Relaxed structures: TiAl on InAlAs2(110)

The contact is strained to fit the semiconductor's face, in one or more orientations, and the learned potential PET-MAD chose the terminations. DFT then relaxed each cell, with the semiconductor's middle held.

A periodic cell with two interfaces (Al58As47In22Ti50), relaxed in r2SCAN:
177
Lattice="8.3112 0 0 0 11.8026 0 -3.9771 -1.5547 36.8636" pbc="T T T"
Al 0 0 1.039
Al 4.156 0 1.039
As 2.078 1.348 1.039
As 6.233 1.348 1.039
Al 0 5.901 1.039
Al 4.156 5.901 1.039
As 2.078 7.249 1.039
As 6.233 7.249 1.039
In 2.078 2.951 3.117
In 6.233 2.951 3.117
As 0 4.554 3.117
As 4.156 4.554 3.117
In 2.078 8.852 3.117
In 6.233 8.852 3.117
As 0 10.455 3.117
As 4.156 10.455 3.117
Al 0 0 5.194
Al 4.156 0 5.194
As 2.078 1.348 5.194
As 6.233 1.348 5.194
Al 0 5.901 5.194
Al 4.156 5.901 5.194
As 2.078 7.249 5.194
As 6.233 7.249 5.194
In 2.027 3.174 7.045
As 4.128 10.194 7.014
As 0.008 10.139 7.06
In 6.3 3.082 7.156
As 4.185 4.611 7.332
As -0.012 4.749 7.458
In 2.101 8.617 7.546
In 6.189 8.636 7.555
As 6.231 1.031 8.718
As 2.056 1.237 8.719
Al 0.051 -0.163 8.92
Al 4.081 -0.123 8.895
Al 4.211 4.694 9.782
Al 0.066 5.118 9.989
In 5.703 8.306 10.457
In 2.548 8.395 10.454
Ti 2.028 1.053 11.12
As 2.362 5.551 11.089
In 6.281 1.289 11.198
As 6.066 5.343 11.191
As -0.018 7.337 11.186
As 0.235 2.985 11.339
As 3.925 2.843 11.362
As 0.119 11.025 11.379
As 4.027 11.062 11.363
Ti 4.128 5.118 13.047
Ti 0.023 5.178 12.963
Ti 4.162 9.024 12.979
Ti 6.23 3.292 13.125
Ti 2.072 7.14 13.056
Ti 6.24 7.116 13.07
Ti 0.001 9.047 13.052
Ti 6.232 10.967 13.11
Ti 2.082 3.206 13.188
Ti 2.073 10.998 13.185
Ti -0.027 1.184 13.271
Ti 4.207 1.151 13.254
Al 4.155 7.108 15.05
Al 2.087 1.203 15.112
Al 6.241 1.207 15.111
Al -0.006 3.242 15.115
Al 4.166 3.212 15.124
Al 2.069 5.172 15.085
Al 6.244 5.174 15.09
Al 0.003 7.095 15.086
Al 2.081 9.04 15.084
Al 6.234 9.041 15.083
Al -0.01 10.978 15.13
Al 4.17 10.958 15.117
Ti 0 1.201 17.067
Ti 4.165 1.191 17.066
Ti 2.083 3.191 17.084
Ti 6.237 3.198 17.077
Ti 0.008 5.166 17.125
Ti 4.154 5.174 17.102
Ti 2.085 7.108 17.082
Ti 6.232 7.111 17.079
Ti 0.002 9.044 17.117
Ti 4.159 9.041 17.114
Ti 2.083 11.003 17.079
Ti 6.236 10.997 17.084
Al 0.004 -0.763 19.103
Al 4.16 -0.763 19.1
Al 2.086 1.192 19.078
Al 6.237 1.197 19.084
Al 0.002 3.164 19.081
Al 4.163 3.165 19.077
Al 2.087 5.146 19.105
Al 6.234 5.144 19.104
Al 0.002 7.109 19.126
Al 4.158 7.105 19.128
Al 2.082 9.066 19.121
Al 6.236 9.064 19.124
Ti -2.074 -0.731 21.117
Ti 2.084 -0.734 21.127
Ti 0.015 1.227 21.091
Ti 4.157 1.227 21.097
Ti -2.07 3.153 21.078
Ti 2.084 3.154 21.067
Ti 0.005 5.096 21.093
Ti 4.16 5.096 21.096
Ti 0.002 9.086 21.139
Ti 4.159 9.088 21.141
Ti -2.078 7.084 21.151
Ti 2.081 7.085 21.153
Al 0.02 -0.719 23.106
Al 4.15 -0.724 23.11
Al -2.062 1.246 23.146
Al 0.017 3.156 23.125
Al 4.156 3.167 23.12
Al -2.071 5.079 23.116
Al 2.083 5.074 23.121
Al -0.002 7.064 23.073
Al 4.154 7.068 23.076
Al -2.082 9.088 23.104
Al 2.079 9.093 23.099
Al 2.087 1.246 23.165
Ti -2.089 7.095 24.999
Ti 2.076 7.1 24.997
Ti -0.008 9.051 25.025
Ti 4.143 9.061 25.05
Ti -2.061 -0.758 25.051
Ti 2.093 -0.79 25.125
Ti 4.15 1.278 25.147
Ti 0.014 5.081 25.137
Ti 4.163 5.079 25.137
Ti 0.051 1.257 25.182
Ti -2.055 3.177 25.204
Ti 2.092 3.222 25.304
As -0.097 -0.798 26.808
As 4.317 -0.753 26.813
As -0.004 7.064 26.82
As 4.14 7.064 26.83
As -0.125 3.17 27.148
As 4.334 3.172 27.135
Al -2.065 5.307 27.097
Al 2.09 5.37 27.126
Ti -2.06 1.054 27.262
In 2.12 1.171 27.403
In 1.977 8.925 27.647
In -2.142 8.891 27.651
As -2.006 5.536 29.531
As 2.15 5.47 29.547
Al 4.611 10.344 29.543
As -1.689 -0.031 29.584
Al 0.042 4.182 29.566
Al 4.253 4.183 29.565
Al 0.348 10.295 29.553
As 2.418 -0.141 29.655
In -1.899 1.396 31.669
In 2.256 1.396 31.669
As 0.178 2.999 31.669
As 4.334 2.999 31.669
In -1.899 7.297 31.669
In 2.256 7.297 31.669
As 0.178 8.9 31.669
As 4.334 8.9 31.669
As -1.899 -0.207 33.747
As 2.256 -0.207 33.747
Al 0.178 4.347 33.747
Al 4.334 4.347 33.747
As -1.899 5.694 33.747
As 2.256 5.694 33.747
Al 0.178 10.248 33.747
Al 4.334 10.248 33.747
In -1.899 1.396 35.825
In 2.256 1.396 35.825
As 0.178 2.999 35.825
As 4.334 2.999 35.825
In -1.899 7.297 35.825
In 2.256 7.297 35.825
As 0.178 8.9 35.825
As 4.334 8.9 35.825

A periodic cell with two interfaces (Al29As25In11Ti25), relaxed in r2SCAN:
90
Lattice="0 5.9013 0 -8.3112 0 0 0.5223 -2.7802 37.8633" pbc="T T T"
Al -4.156 0 1.039
Al 0 0 1.039
As -6.233 1.348 1.039
As -2.078 1.348 1.039
In -6.233 2.951 3.117
In -2.078 2.951 3.117
As -4.156 4.554 3.117
As 0 4.554 3.117
Al -4.156 0 5.194
Al 0 0 5.194
As -6.233 1.348 5.194
As -2.078 1.348 5.194
As -4.133 4.628 7.204
In -6.246 3.032 7.337
As -0.141 4.491 7.292
In -2.217 2.758 7.456
Al -3.552 0.634 8.694
Ti -0.154 -0.452 9.706
As -5.161 2.189 9.884
As -0.312 2.026 10.32
As -6.084 5.122 10.264
As -2.591 5.085 10.384
Ti -4.325 0.648 11.826
Ti -4.401 3.689 11.807
Ti -7.183 3.6 12.015
Ti -7.076 0.731 12.087
Ti -1.519 3.573 12.073
Ti -1.475 0.676 12.193
Al -5.679 -0.817 13.988
Al -2.975 -0.827 13.996
Al -0.143 -0.827 14.046
Al -5.695 2.193 13.992
Al -2.982 2.171 13.951
Al -0.143 2.179 14.072
Ti -7.076 0.687 16
Ti -4.319 0.684 15.974
Ti -1.561 0.676 15.966
Ti -7.082 3.641 16.014
Ti -4.323 3.621 15.994
Ti -1.568 3.626 15.998
Al -5.704 -0.789 18.006
Al -2.938 -0.793 17.998
Al -0.165 -0.79 18.001
Al -5.699 2.155 18.011
Al -2.932 2.151 18.003
Al -0.174 2.157 17.996
Ti -7.102 0.686 19.999
Ti -4.308 0.686 20.008
Ti -1.551 0.676 20.014
Ti -7.098 3.635 20.015
Ti -4.309 3.633 20.02
Ti -1.551 3.629 20.014
Al -5.705 -0.767 21.996
Al -2.91 -0.784 22.005
Al -0.187 -0.787 22
Al -5.707 2.145 21.975
Al -2.914 2.143 22.019
Al -0.181 2.143 22.014
Ti -7.091 3.642 23.921
Ti -4.318 3.646 23.919
Ti -7.102 0.694 23.973
Ti -4.309 0.694 23.97
Ti -1.547 0.67 24.125
Ti -1.547 3.584 24.1
As -5.705 2.174 25.671
As -2.998 -0.846 25.877
As -0.098 -0.85 25.875
Al -3.029 2.292 26.13
Al -0.071 2.291 26.13
In -5.703 -0.937 26.201
In -1.555 0.037 28.477
As -7.883 1.783 28.533
As -3.536 1.785 28.532
In -5.71 0.272 28.623
As -1.555 -1.456 30.603
As -5.71 -1.444 30.603
Al -7.806 3.124 30.595
Al -3.615 3.124 30.595
In -5.711 0.17 32.669
In -1.556 0.17 32.669
As -7.789 1.773 32.669
As -3.633 1.773 32.669
As -5.711 -1.433 34.747
As -1.556 -1.433 34.747
Al -7.789 3.121 34.747
Al -3.633 3.121 34.747
In -5.711 0.17 36.824
In -1.556 0.17 36.824
As -7.789 1.773 36.824
As -3.633 1.773 36.824

A periodic cell with two interfaces (Al27As25In10Ti20), relaxed in r2SCAN:
82
Lattice="4.1556 5.9013 0 -4.1556 5.9013 0 -2.9143 -0.8238 35.9111" pbc="T T T"
Al -4.156 5.901 1.039
Al 0 5.901 1.039
As -2.078 7.249 1.039
As 2.078 7.249 1.039
In -2.078 2.951 3.117
As 0 4.554 3.117
In -2.078 8.852 3.117
As 0 10.455 3.117
Al -4.156 5.901 5.194
Al 0 5.901 5.194
As -2.078 7.249 5.194
As 2.078 7.249 5.194
As 0 4.547 7.233
As 0 10.448 7.234
In -2.078 2.934 7.319
In -2.078 8.835 7.319
Al -4.156 5.992 9.231
Al 0 5.991 9.23
As -2.077 7.324 9.543
As 2.078 7.325 9.543
As -0.003 4.16 10.843
As -0.003 10.063 10.847
Ti -2.083 2.8 11.822
Ti -2.082 5.732 11.806
Ti 2.071 5.731 11.804
Ti -2.082 8.703 11.82
Al -0.005 1.363 13.213
Al -0.004 7.274 13.213
Al -4.16 4.355 13.346
Al -0.006 4.353 13.344
Ti -2.068 2.876 14.632
Ti -2.07 5.837 14.604
Ti 2.064 5.836 14.601
Ti -2.091 8.777 14.63
Al -4.161 4.363 16.036
Al -0.009 4.364 16.041
Al -4.163 7.299 15.988
Al -0.006 7.317 15.988
Ti -2.072 2.89 17.404
Ti -2.073 5.844 17.396
Ti 2.061 5.842 17.388
Ti -2.095 8.793 17.395
Al -4.164 4.37 18.743
Al -0.01 4.368 18.79
Al -4.164 7.314 18.751
Al -0.008 7.325 18.753
Ti 2.049 5.861 20.15
Ti -2.07 2.896 20.184
Ti -2.066 5.85 20.174
Ti -2.099 8.784 20.163
Al -4.176 4.372 21.395
Al -0.008 7.283 21.487
Al -4.166 7.371 21.462
Al 0.006 4.37 21.557
Ti -1.968 -0.046 22.92
Ti -2.203 2.956 23.015
Ti -2.212 5.805 22.986
Ti -1.967 8.817 22.95
As -4.222 4.398 23.876
As -0.053 6.984 24.123
As -4.195 7.587 24.052
Al 0.065 4.369 24.234
As -2.927 9.735 26.511
As -2.744 3.828 26.553
In -0.713 8.221 26.565
In -0.771 2.165 26.798
Al -2.835 5.024 28.642
Al 1.212 5.096 28.63
As -0.834 6.481 28.587
As -4.949 6.315 28.691
In -0.837 2.127 30.717
As -2.914 3.73 30.717
In -0.837 8.028 30.717
As -2.914 9.631 30.717
Al -2.914 5.078 32.794
Al 1.241 5.078 32.794
As -4.992 6.425 32.794
As -0.837 6.425 32.794
In -0.837 2.127 34.872
As -2.914 3.73 34.872
In -0.837 8.028 34.872
As -2.914 9.631 34.872

A periodic cell with two interfaces (Al57As47In22Ti46), relaxed in r2SCAN:
172
Lattice="8.3112 0 0 0 11.8026 0 0.921 3.171 35.781" pbc="T T T"
As 2.078 1.348 1.039
As 6.233 1.348 1.039
Al 4.156 5.901 1.039
Al 8.311 5.901 1.039
As 2.078 7.249 1.039
As 6.233 7.249 1.039
Al 4.156 11.803 1.039
Al 8.311 11.803 1.039
In 2.078 2.951 3.117
In 6.233 2.951 3.117
As 4.156 4.554 3.117
As 8.311 4.554 3.117
In 2.078 8.852 3.117
In 6.233 8.852 3.117
As 4.156 10.455 3.117
As 8.311 10.455 3.117
As 2.078 1.348 5.195
As 6.233 1.348 5.195
Al 4.156 5.901 5.195
Al 8.311 5.901 5.195
As 2.078 7.249 5.195
As 6.233 7.249 5.195
Al 4.156 11.803 5.195
Al 8.311 11.803 5.195
In 6.211 3.084 7.113
As 4.159 10.294 7.121
As 8.36 4.534 7.243
As 8.125 10.317 7.17
In 2.183 2.981 7.347
In 1.991 8.814 7.336
As 4.221 4.75 7.368
In 6.125 8.498 7.55
Al 4.167 11.792 8.997
Al 8.131 11.883 9.025
Al 5.474 6.211 9.138
As 6.077 1.493 9.208
As 2.038 1.178 9.446
Al 7.957 5.281 9.594
As 2.086 5.601 10.117
In 2.065 8.366 10.088
Ti 1.848 3.28 10.842
In 4.726 3.361 10.798
As 4.662 7.38 11.24
As 7.728 3.317 11.33
As 7.822 7.423 11.325
As 4.617 11.061 11.328
As 7.86 11.07 11.328
Ti 6.263 5.411 12.06
Ti 6.231 1.272 12.205
Ti 6.237 9.225 12.291
Ti 0.698 1.269 12.438
Ti 3.405 1.289 12.373
Ti 3.413 5.387 12.363
Ti 0.752 5.422 12.45
Ti 0.764 9.225 12.543
Ti 3.422 9.199 12.52
Al 2.101 3.33 13.685
Al 4.876 3.33 13.739
Al 7.616 3.35 13.877
Al 4.871 7.249 13.909
Al 7.625 7.266 13.923
Al 2.092 11.201 13.944
Al 4.858 11.201 13.937
Al 7.612 11.203 13.947
Al 2.102 7.264 13.97
Ti 6.244 1.398 15.222
Ti 6.239 5.277 15.205
Ti 6.246 9.218 15.25
Ti 0.707 1.399 15.298
Ti 3.478 1.397 15.274
Ti 0.71 5.261 15.315
Ti 3.479 5.252 15.285
Ti 0.7 9.243 15.347
Ti 3.484 9.235 15.344
Al 2.088 3.328 16.726
Al 4.876 3.33 16.689
Al 7.62 3.337 16.721
Al 2.095 7.249 16.734
Al 4.87 7.249 16.711
Al 7.619 7.245 16.72
Al 2.094 11.22 16.721
Al 4.872 11.214 16.712
Al 7.617 11.22 16.716
Ti 3.479 5.286 18.134
Ti 6.24 5.287 18.131
Ti 0.707 9.228 18.133
Ti 6.245 9.231 18.121
Ti 3.479 13.167 18.128
Ti 6.25 13.183 18.119
Ti 0.706 5.296 18.17
Ti 3.477 9.236 18.172
Ti 0.703 13.181 18.153
Al 2.081 3.326 19.56
Al 4.873 3.321 19.55
Al 7.635 3.342 19.565
Al 2.099 7.262 19.591
Al 4.854 7.273 19.574
Al 7.632 7.261 19.581
Al 2.095 11.209 19.567
Al 4.865 11.201 19.565
Al 7.634 11.201 19.553
Ti 3.484 5.268 20.929
Ti 0.725 9.227 20.943
Ti 6.251 5.29 20.995
Ti 6.235 9.229 20.97
Ti 0.69 13.204 21.036
Ti 3.484 13.168 20.966
Ti 6.271 13.183 20.983
Ti 0.693 5.294 21.072
Ti 3.486 9.231 21.134
Al 2.058 11.263 22.296
Al 4.927 11.267 22.312
Al 2.076 3.291 22.393
Al 4.905 3.274 22.403
Al 7.653 3.33 22.427
Al 2.071 7.246 22.396
Al 4.868 7.244 22.418
Al 7.646 11.163 22.361
Al 7.644 7.367 22.507
Ti 3.476 5.221 23.671
Ti 6.305 5.381 23.801
Ti 0.962 9.278 23.88
Ti 3.512 13.096 23.939
Ti 5.925 9.251 23.952
Ti 0.748 13.019 24.041
Ti 6.317 13.085 23.972
Ti 0.777 5.607 24.174
As 3.463 10.327 24.212
Ti 3.371 7.873 24.667
As 7.606 3.384 24.942
As 7.608 10.962 24.889
As 2.175 3.367 24.959
Al 4.923 3.498 25.16
As 1.246 7.879 26.191
In 7.298 6.316 26.343
As 5.305 8.063 26.354
In 2.472 11.966 26.389
In 3.425 5.818 26.467
As 5.035 13.256 26.509
In 7.833 12.846 27.048
As 7.043 4.619 28.436
As 7.269 10.513 28.439
Al 5.028 3.106 28.467
Al 8.994 3.125 28.533
Al 0.96 9.046 28.473
Al 5.163 9.208 28.522
As 2.994 10.442 28.482
As 2.898 4.383 28.55
In 2.999 6.122 30.587
In 7.154 6.122 30.587
As 0.921 7.725 30.587
As 5.077 7.725 30.587
In 2.999 12.023 30.587
In 7.154 12.023 30.587
As 0.921 13.626 30.587
As 5.077 13.626 30.587
Al 0.921 3.171 32.664
Al 5.077 3.171 32.664
As 2.999 4.519 32.664
As 7.154 4.519 32.664
Al 0.921 9.072 32.664
Al 5.077 9.072 32.664
As 2.999 10.42 32.664
As 7.154 10.42 32.664
In 2.999 6.122 34.742
In 7.154 6.122 34.742
As 0.921 7.725 34.742
As 5.077 7.725 34.742
In 2.999 12.023 34.742
In 7.154 12.023 34.742
As 0.921 13.626 34.742
As 5.077 13.626 34.742
